Relaxed crystal structures

Y4BiO4Cl (C2/m), relaxed in r2SCAN+rVV10:
{"group": "C2/m", "cell": {"a": 13.488, "b": 3.91, "c": 7.847, "beta": 114.19}, "sites": [["Bi", "2a", 0, 0, 0], ["Cl", "2c", 0, 0, 0.5], ["Y", "4i", 0.6749, 0, 0.3066], ["Y", "4i", 0.6525, 0, 0.8221], ["O", "4i", 0.2699, 0, 0.3854], ["O", "4i", 0.2374, 0, 0.8735]]}

Y4BiO4Cl (Cmmm), relaxed in r2SCAN+rVV10:
{"group": "Cmmm", "cell": {"a": 5.49, "b": 12.346, "c": 5.509}, "sites": [["Bi", "2a", 0, 0, 0], ["Cl", "2c", 0.5, 0, 0.5], ["Y", "4i", 0, 0.3355, 0], ["Y", "4j", 0, 0.1601, 0.5], ["O", "8m", 0.25, 0.25, 0.2552]]}

Ce4BiO4Cl (Cmmm), relaxed in r2SCAN+rVV10:
{"group": "Cmmm", "cell": {"a": 5.698, "b": 12.759, "c": 5.716}, "sites": [["Bi", "2a", 0, 0, 0], ["Cl", "2c", 0.5, 0, 0.5], ["Ce", "4i", 0, 0.3416, 0], ["Ce", "4j", 0, 0.1552, 0.5], ["O", "8m", 0.25, 0.25, 0.255]]}

BaBi2O4 (P4/mmm), relaxed in r2SCAN+rVV10:
{"group": "P4/mmm", "cell": {"a": 3.988, "c": 9.688}, "sites": [["Ba", "1a", 0, 0, 0], ["Bi", "2h", 0.5, 0.5, 0.2826], ["O", "4i", 0, 0.5, 0.1888]]}

BaBi3O5Cl (Cm), relaxed in r2SCAN+rVV10:
{"group": "Cm", "cell": {"a": 25.067, "b": 3.976, "c": 3.889, "beta": 103.73}, "sites": [["Cl", "2a", 0.5, 0, 0.5], ["Bi", "2a", 0.0959, 0, 0.146], ["O", "2a", 0.1373, 0, 0.7097], ["O", "2a", 0.6357, 0, 0.2071], ["Ba", "2a", 0.7055, 0, 0.8052], ["O", "2a", 0.2658, 0, 0.5514], ["Bi", "2a", 0.3315, 0, 0.2976], ["O", "2a", 0.3908, 0, 0.8149], ["O", "2a", 0.8835, 0, 0.336], ["Bi", "2a", 0.9348, 0, 0.9086]]}

La4BiO4Cl (Cmmm), relaxed in r2SCAN+rVV10:
{"group": "Cmmm", "cell": {"a": 5.781, "b": 13.024, "c": 5.806}, "sites": [["Bi", "2a", 0, 0, 0], ["Cl", "2c", 0.5, 0, 0.5], ["La", "4i", 0, 0.3398, 0], ["La", "4j", 0, 0.1558, 0.5], ["O", "8m", 0.25, 0.25, 0.2556]]}

Gd4BiO4Cl (Cmmm), relaxed in r2SCAN+rVV10:
{"group": "Cmmm", "cell": {"a": 5.545, "b": 12.475, "c": 5.566}, "sites": [["Bi", "2a", 0, 0, 0], ["Cl", "2c", 0.5, 0, 0.5], ["Gd", "4i", 0, 0.3377, 0], ["Gd", "4j", 0, 0.1579, 0.5], ["O", "8m", 0.25, 0.25, 0.2553]]}

Bi4O4TeCl (Cmmm), relaxed in r2SCAN+rVV10:
{"group": "Cmmm", "cell": {"a": 5.663, "b": 12.128, "c": 5.714}, "sites": [["Te", "2a", 0, 0, 0], ["Cl", "2c", 0.5, 0, 0.5], ["Bi", "4i", 0, 0.3465, 0], ["Bi", "4j", 0, 0.1522, 0.5], ["O", "8m", 0.25, 0.25, 0.2577]]}
